Relaxed structures: amorphous C92H8 at 2.724 g/cm³

A learned potential made each cell by melting and quenching, and DFT then relaxed it at 0 K.

A cell of the glass, at a fixed density (C96H8), relaxed in r2SCAN+rVV10:
104
Lattice="8.912 0 0 0 8.912 0 0 0 8.912" pbc="T T T"
C 1.288 0.872 0.116
C 2.677 1.559 0.129
C 5.019 2.174 0.285
C 4.73 4.475 0.266
C 3.564 2.524 0.439
C 5.755 3.409 0.43
C 6.752 5.981 0.596
C 8.857 4.956 0.655
C 5.216 5.811 0.664
C 6.757 0.561 0.791
C 0.829 3.749 0.819
C 2.096 5.865 0.856
C 8.143 1.256 0.972
C 6.928 3.502 1.042
C 0.671 6.082 1.107
C 3.612 3.811 1.193
C 4.254 0.196 1.328
C 5.406 1.216 1.332
C 7.439 4.839 1.292
C 4.387 6.723 1.25
C 7.466 7.109 1.303
C 2.215 4.418 1.375
C 8.897 7.2 1.436
C 0.573 0.713 1.523
C 2.965 6.852 1.508
C 6.55 8.154 1.506
C 5.078 7.911 1.6
C 7.793 2.474 1.736
C 0.898 8.24 1.844
C 2.308 8.008 1.992
C 0.213 3.099 2.051
H 3.038 2.409 2.332
C 3.172 0.287 2.462
C 0.999 1.803 2.498
C 4.229 3.773 2.644
C 5.696 1.597 2.773
C 2.467 1.675 2.813
C 7.53 4.943 2.806
C 7.167 1.778 2.918
C 2.146 4.619 2.908
C 5.867 7.989 2.906
C 8.756 4.217 3.059
C 5.108 2.903 3.229
C 3.374 4.597 3.483
C 0.94 4.837 3.591
C 6.508 5.473 3.644
C 5.721 6.616 3.606
C 5.417 0.326 3.664
H 0.741 8.213 3.658
C 3.939 0.002 3.804
C 7.956 1.138 3.814
C 0.384 1.51 3.782
C 3.586 7.534 4.238
C 2.56 1.929 4.314
C 4.43 6.495 4.271
H 0.899 5.463 4.457
H 2.917 2.919 4.602
C 5.58 3.203 4.567
C 1.024 7.689 4.556
C 3.37 0.862 4.834
C 1.217 1.652 4.815
C 6.218 4.551 4.815
C 3.802 5.165 4.835
C 2.291 7.432 4.903
C 7.547 0.354 5.018
C 6.067 0.594 5.062
C 8.877 7.185 5.339
C 4.836 4.223 5.368
C 7.707 7.831 5.357
C 6.058 2.102 5.523
C 7.058 4.823 5.94
H 0.085 6.267 5.911
C 7.499 2.446 5.969
C 2.888 5.505 6.047
C 5.596 8.405 5.983
C 3.177 0.378 6.074
C 0.882 1.154 6.091
C 6.547 7.41 6.062
C 8.261 1.175 6.199
C 2.372 6.757 6.173
C 7.811 3.739 6.397
C 4.332 8.568 6.641
C 4.754 3.614 6.736
C 1.946 0.58 6.805
C 5.294 2.368 6.769
C 6.592 6.051 6.754
H 5.55 5.847 7.048
C 3.038 5.083 7.431
C 8.641 3.959 7.538
C 7.909 0.991 7.608
C 2.054 7.167 7.581
C 4.443 0.274 7.843
H 1.491 2.861 7.803
C 4.117 4.349 7.793
C 5.394 1.412 7.915
C 7.432 6.144 8.025
H 7.887 7.142 8.037
C 1.995 8.647 8.091
C 6.696 0.781 8.225
C 8.465 5.117 8.171
C 0.551 3.008 8.337
C 2.354 6.03 8.294
C 8.896 1.557 8.571
C 3.384 0.284 8.785

A cell of the glass, at a fixed density (C95H8), relaxed in r2SCAN+rVV10:
103
Lattice="8.8811 0 0 0 8.8811 0 0 0 8.8811" pbc="T T T"
C 7.575 5.727 0.135
C 1.849 6.727 0.136
C 0.486 3.176 0.223
C 5.019 0.119 0.33
C 0.593 8.825 0.534
C 0.898 4.639 0.627
C 6.222 5.889 0.579
C 3.817 8.305 0.584
C 0.82 7.506 0.826
C 8.577 5.39 1.224
C 2.842 5.934 1.177
H 6.682 0.766 1.302
C 0.141 2.272 1.417
C 6.24 3.341 1.383
C 0.052 0.832 1.524
C 5.63 0.863 1.516
C 2.028 4.737 1.566
C 8.79 6.86 1.645
C 5.522 2.356 1.946
C 3.358 8.201 1.894
C 6.057 5.729 2.051
H 3.532 1.322 2.215
C 3.071 6.909 2.25
H 4.996 5.725 2.258
C 7.775 7.655 2.274
C 6.647 4.381 2.428
C 8.156 4.49 2.417
C 8.089 0.211 2.542
C 8.576 3.014 2.474
H 4.151 4.254 2.478
C 6.556 7.045 2.603
C 3.687 0.418 2.819
C 2.118 4.192 2.835
C 5.26 0.285 2.92
C 3.505 4.144 3.342
C 5.587 7.765 3.29
C 7.475 1.105 3.501
C 5.334 2.554 3.496
C 8.023 2.385 3.601
H 0.144 6.116 3.603
C 2.866 6.544 3.559
C 8.814 5.048 3.701
C 6.217 3.832 3.826
C 1.151 4.252 3.81
C 5.932 1.171 3.946
C 2.762 0.668 3.974
C 3.931 2.907 4.111
C 3.45 5.354 4.223
C 2.776 1.967 4.423
C 2.169 7.262 4.466
C 5.066 7.311 4.518
C 1.851 8.635 4.544
C 7.449 3.313 4.606
C 5.935 5.043 4.711
C 4.741 5.869 4.852
C 8.144 4.658 4.989
H 4.207 3.254 5.113
C 1.696 2.431 5.204
C 5.435 0.705 5.279
C 1.47 3.926 5.262
C 2.503 5.064 5.429
C 6.997 5.469 5.417
C 0.867 0.15 5.464
C 1.758 6.384 5.471
C 5.125 8.262 5.53
C 0.691 1.529 5.634
C 7.272 2.742 6
C 0.237 4.344 6.137
C 5.162 1.577 6.314
C 4.521 5.696 6.306
C 0.839 6.721 6.364
H 2.901 7.656 6.366
C 8.418 1.879 6.491
C 0.261 8.051 6.489
C 5.989 2.641 6.624
C 3.37 5.103 6.616
C 6.967 6.38 6.66
C 7.623 7.812 6.738
C 8.303 3.313 6.899
C 4.909 7.92 6.984
C 4.06 1.602 7.227
C 0.407 5.564 7.163
C 5.454 6.408 7.173
C 3.384 8.095 7.208
C 3.018 0.702 7.38
C 7.094 8.779 7.549
C 8.15 0.963 7.691
C 7.927 5.847 7.71
C 1.826 1.23 7.906
C 5.619 3.178 7.856
C 0.621 0.334 7.988
C 4.183 2.773 8.001
C 2.895 4.899 7.998
C 5.712 8.737 7.983
C 8 3.396 8.344
C 1.448 5.422 8.302
C 1.75 2.592 8.353
C 2.96 3.392 8.352
H 7.834 1.573 8.517
C 3.146 7.36 8.492
C 5.209 5.97 8.582
C 6.677 3.338 8.836
C 3.75 5.916 8.816

A cell of the glass, at a fixed density (C95H8), relaxed in r2SCAN+rVV10:
103
Lattice="8.8811 0 0 0 8.8811 0 0 0 8.8811" pbc="T T T"
C 5.497 8.225 0.005
C 6.746 1.95 0.064
C 3.256 7.768 0.112
C 0.073 6.88 0.469
C 7.94 7.985 0.518
H 4.218 3.191 0.843
C 1.192 4.124 0.832
C 3.943 5.512 0.793
H 1.606 0.429 0.93
C 5.3 5.352 0.898
C 4.425 2.128 1.028
C 7.805 4.08 1.038
C 8.874 2.993 1.141
C 5.997 2.05 1.212
C 5.165 8.159 1.35
C 3.663 8.116 1.595
C 1.535 5.222 1.843
C 0.442 6.324 1.769
C 7.532 8.41 1.856
C 3.04 5.585 1.975
C 5.954 5.422 2.207
C 6.205 8.42 2.243
C 3.68 1.784 2.307
C 7.249 4.647 2.256
C 3.204 0.517 2.389
C 0.329 2.359 2.468
C 3.234 7.002 2.595
C 6.458 2.274 2.711
H 3.412 4.88 2.727
C 8.464 5.408 2.741
C 8.696 8.676 2.683
C 0.362 0.998 3.012
C 0.546 7.396 2.988
C 6.837 3.557 3.158
C 0.932 4.652 3.15
C 1.005 3.195 3.285
H 4.711 3.311 3.411
C 5.5 5.904 3.423
C 2.015 7.53 3.422
C 5.793 0.005 3.549
C 3.797 2.744 3.491
C 2.522 0.109 3.627
C 4.303 6.788 3.728
C 6.209 1.356 3.802
C 8.651 6.329 3.934
C 1.411 0.976 4.143
C 4.976 8.093 4.328
H 3.279 0.1 4.42
C 1.616 2.542 4.47
C 6.686 4.084 4.463
C 0.958 5.495 4.478
C 3.066 3.013 4.628
C 6.307 5.541 4.718
C 2.014 6.667 4.68
H 7.154 7.583 4.713
C 3.396 6.225 4.755
C 7.544 6.588 4.907
C 6.306 1.841 5.127
C 1.013 0.17 5.331
C 6.552 3.171 5.44
C 0.71 3.084 5.52
C 0.505 4.562 5.615
C 3.635 3.89 5.813
C 1.506 7.667 5.817
C 4.929 8.341 5.766
C 3.841 5.47 5.872
C 5.373 5.576 6.083
C 0.149 0.742 6.183
C 6.39 1.125 6.338
C 0.083 2.164 6.317
C 6.251 8.649 6.315
C 8.044 6.533 6.371
H 4.272 1.569 6.531
C 8.475 5.035 6.536
H 5.574 6.518 6.554
C 3.965 8.357 6.735
C 0.386 7.32 6.834
C 2.652 7.684 6.815
C 4.321 3.534 6.933
C 6.594 3.45 6.881
C 3.089 6.155 7.097
C 7.187 7.872 7.113
C 5.528 4.501 7.217
C 8.543 8.674 7.192
C 4.576 2.156 7.397
C 6.164 2.093 7.531
C 7.94 3.999 7.475
C 8.836 2.725 7.674
C 1.531 2.835 7.98
C 2.027 5.664 8.055
C 0.994 6.828 8.18
C 2.023 8.022 8.24
C 4.244 8.677 8.2
C 2.239 1.696 8.317
C 3.825 1.479 8.545
C 1.746 4.232 8.489
C 6.75 7.848 8.484
C 8.795 0.409 8.585
C 6.039 5.026 8.596
C 3.366 6.237 8.575
C 1.433 0.444 8.722
C 7.382 4.563 8.728
C 8.278 1.922 8.856

A cell of the glass, at a fixed density (C97H8), relaxed in r2SCAN+rVV10:
105
Lattice="8.9426 0 0 0 8.9426 0 0 0 8.9426" pbc="T T T"
C 1.765 0.607 0.105
C 1.077 5.955 0.142
C 2.38 8.298 0.148
C 4.763 3.461 0.275
C 5.135 4.798 0.308
C 4.482 7.232 0.444
C 0.065 2.829 0.49
C 7.54 2.402 0.667
C 7.977 3.85 0.717
C 2.341 3.609 0.769
C 7.779 7.903 0.827
C 3.529 2.953 0.884
C 4.495 5.925 1.037
C 3.502 8.122 1.19
C 5.763 0.786 1.316
C 1.82 1.328 1.367
C 1.291 2.753 1.406
C 8.892 7.664 1.528
C 0.734 6.366 1.593
C 6.515 2.057 1.726
C 6.795 8.675 1.71
C 4.297 0.489 1.842
C 3.293 1.673 1.77
C 7.884 4.482 2.049
C 3.918 6.034 2.26
C 8.665 5.56 2.37
H 3.601 3.982 2.496
C 3.056 7.3 2.463
C 6.081 2.997 2.566
C 1.021 0.645 2.738
H 6.871 6.764 2.727
C 1.704 6.607 2.803
C 0.044 8.405 2.78
C 6.826 4.147 2.883
C 6.57 7.774 2.906
C 7.584 8.879 3.037
C 1.478 2.879 3.091
H 5.15 2.873 3.06
C 3.532 4.892 3.052
C 2.789 1.951 3.294
C 4.483 0.086 3.353
C 0.463 1.891 3.384
C 2.215 0.534 3.573
C 2.176 5.345 3.599
C 8.566 6.122 3.655
C 5.414 7.931 3.711
C 3.16 8.347 3.658
C 0.502 7.315 3.786
C 1.397 4.109 3.953
C 6.6 4.87 4.084
C 4.797 1.24 4.249
C 7.462 0.843 4.295
C 8.445 2.001 4.304
C 3.843 2.229 4.274
C 4.033 4.789 4.448
C 7.697 5.628 4.589
C 5.414 5.136 4.741
C 4.927 7.278 4.788
C 6.107 1.35 4.857
C 2.912 5.862 4.888
C 3.455 7.373 4.914
C 3.936 3.423 5.059
C 0.828 3.932 5.188
C 0.231 7.93 5.174
C 8.128 8.937 5.339
C 8.833 2.864 5.462
C 5.383 6.217 5.73
H 1.909 1.79 5.873
C 7.69 5.904 6.003
C 6.179 1.86 6.108
C 2.265 5.705 6.171
C 4.303 3.339 6.347
C 3.047 7.807 6.265
C 1.1 4.831 6.387
H 4.556 6.084 6.431
C 0.209 7.316 6.425
C 6.555 6.37 6.532
C 3.164 0.212 6.607
C 7.794 0.234 6.649
C 2.066 1.14 6.728
C 8.509 2.572 6.772
C 0 5.873 6.791
C 4.922 2.147 6.931
H 4.413 4.244 6.932
C 4.395 0.73 6.974
C 7.37 1.65 7.007
C 2.411 6.81 7.019
H 2.448 3.457 7.242
C 8.472 8.168 7.444
C 1.518 3.935 7.58
C 5.175 0.044 7.884
C 1.415 1.392 7.88
C 0.565 2.689 7.931
C 6.382 6.711 7.965
H 0.289 8.648 8.051
C 5.424 2.425 8.345
C 8.625 5.932 8.314
C 5.222 7.599 8.324
C 6.847 1.931 8.385
C 2.004 7.025 8.374
C 7.746 7.258 8.425
C 6.341 5.34 8.635
C 7.615 4.899 8.735
C 5.737 1.017 8.805
C 1.828 4.666 8.836

A cell of the glass, at a fixed density (C96H8), relaxed in r2SCAN+rVV10:
104
Lattice="8.912 0 0 0 8.912 0 0 0 8.912" pbc="T T T"
C 8.145 6.085 0.076
C 8.693 8.326 0.169
C 6.142 4.691 0.275
C 5.958 8.876 0.284
C 7.057 2.341 0.39
C 8.783 0.708 0.638
C 5.695 1.474 0.576
C 7.572 4.937 0.656
C 2.809 8.153 0.663
C 7.947 7.318 0.974
C 3.911 3.791 1.246
C 2.889 1.64 1.277
C 6.535 8.086 1.286
C 8.169 4.061 1.478
C 2.617 6.906 1.512
C 2.686 0.309 1.64
C 5.327 4.309 1.551
C 2.955 4.958 1.75
C 7.357 2.902 1.829
C 0.641 3.793 1.802
C 1.5 4.843 1.796
H 4.914 6.388 1.788
C 0.046 1.057 2.039
C 5.225 1.823 2.042
C 3.766 2.457 2.132
C 1.12 6.278 2.135
C 8.644 6.911 2.229
C 5.998 3.19 2.381
C 5.079 5.521 2.431
C 0.753 2.46 2.503
H 0.376 0.217 2.616
C 6.125 8.365 2.66
C 8.178 2.055 2.798
C 5.486 0.646 2.996
C 2.816 7.465 2.979
C 2.598 8.877 2.975
C 3.687 5.195 3.056
C 7.962 6.897 3.437
C 5.956 5.846 3.527
C 1.721 6.577 3.5
C 3.313 2.675 3.615
H 8.72 4.33 3.585
C 1.74 2.322 3.701
C 6.466 7.254 3.686
C 6.049 3.493 3.852
C 3.118 6.294 3.875
C 3.561 4.081 4.007
C 1.917 0.832 4.062
H 0.954 0.364 4.282
C 7.763 1.872 4.31
C 5.299 1.03 4.421
C 6.251 4.784 4.392
H 7.929 0.828 4.615
C 8.911 4.149 4.624
C 8.559 6.489 4.613
C 6.297 2.271 4.664
C 0.996 6.815 4.706
C 3.947 1.737 4.835
C 1.115 3.095 4.895
H 3.508 7.941 4.995
C 8.572 2.816 5.149
C 6.211 7.599 5.144
C 2.73 0.89 5.341
C 3.393 4.524 5.267
C 8.349 5.329 5.501
C 3.098 5.923 5.491
C 5.697 8.873 5.452
C 2.874 8.362 5.749
C 6.848 5.112 5.808
C 1.496 7.692 5.845
C 1.599 6.203 5.912
C 4.363 2.565 6.041
C 5.896 2.715 6.067
C 6.355 6.602 6.176
C 1.803 3.067 6.281
C 3.267 3.615 6.39
C 1.99 1.553 6.529
C 8.287 3.032 6.629
C 0.463 5.422 6.698
C 5.586 0.341 6.796
C 6.828 3.658 6.811
C 3.74 6.512 6.789
C 0.617 8.441 6.766
C 0.702 0.924 6.861
C 5.184 1.752 7.02
C 0.657 3.88 7.082
C 3.351 7.816 7.059
C 8.553 1.769 7.391
C 6.098 6.966 7.524
C 4.299 5.515 7.703
C 3.444 4.275 7.764
C 0.068 7.763 7.809
C 2.538 1.078 7.888
C 8.861 6.312 7.861
C 5.949 8.374 7.852
H 2.469 4.655 8.085
H 0.765 3.788 8.161
C 2.926 8.568 8.213
C 5.494 5.772 8.292
C 5.118 2.433 8.38
C 6.335 3.407 8.362
C 8.2 1.671 8.678
C 3.788 3.192 8.747
C 2.825 2.035 8.9
